Relaxed structures: NaHf2N3

In NaHf2N3, every Na atom was replaced by Li, K or Cs. Each began in the structure of NaHf2N3, and the atoms and the lattice relaxed within its symmetry.

NaHf2N3 (P-3m1), relaxed in vdW-DF-cx (VASP):
{"group": "P-3m1", "cell": {"a": 3.226, "c": 8.307}, "sites": [["Hf", "2d", "1/3", "2/3", 0.3303], ["N", "1b", 0, 0, 0.5], ["N", "2d", "1/3", "2/3", 0.7874], ["Na", "1a", 0, 0, 0]]}

LiHf2N3 (P-3m1), relaxed in vdW-DF-cx (VASP):
{"group": "P-3m1", "cell": {"a": 3.202, "c": 7.709}, "sites": [["Hf", "2d", "1/3", "2/3", 0.3167], ["Li", "1a", 0, 0, 0], ["N", "1b", 0, 0, 0.5], ["N", "2d", "1/3", "2/3", 0.8115]]}

KHf2N3 (P-3m1), relaxed in PBEsol (Quantum ESPRESSO):
{"group": "P-3m1", "cell": {"a": 3.249, "c": 8.972}, "sites": [["Hf", "2d", "1/3", "2/3", 0.343], ["K", "1a", 0, 0, 0], ["N", "1b", 0, 0, 0.5], ["N", "2d", "1/3", "2/3", 0.7648]]}

KHf2N3 (P-3m1), relaxed in vdW-DF-cx (VASP):
{"group": "P-3m1", "cell": {"a": 3.243, "c": 8.987}, "sites": [["Hf", "2d", "1/3", "2/3", 0.3436], ["K", "1a", 0, 0, 0], ["N", "1b", 0, 0, 0.5], ["N", "2d", "1/3", "2/3", 0.7646]]}

CsHf2N3 (P-3m1), relaxed in PBEsol (Quantum ESPRESSO):
{"group": "P-3m1", "cell": {"a": 3.286, "c": 9.571}, "sites": [["Cs", "1a", 0, 0, 0], ["Hf", "2d", "1/3", "2/3", 0.3534], ["N", "1b", 0, 0, 0.5], ["N", "2d", "1/3", "2/3", 0.7455]]}

CsHf2N3 (P-3m1), relaxed in vdW-DF-cx (VASP):
{"group": "P-3m1", "cell": {"a": 3.286, "c": 9.577}, "sites": [["Cs", "1a", 0, 0, 0], ["Hf", "2d", "1/3", "2/3", 0.3539], ["N", "1b", 0, 0, 0.5], ["N", "2d", "1/3", "2/3", 0.7451]]}
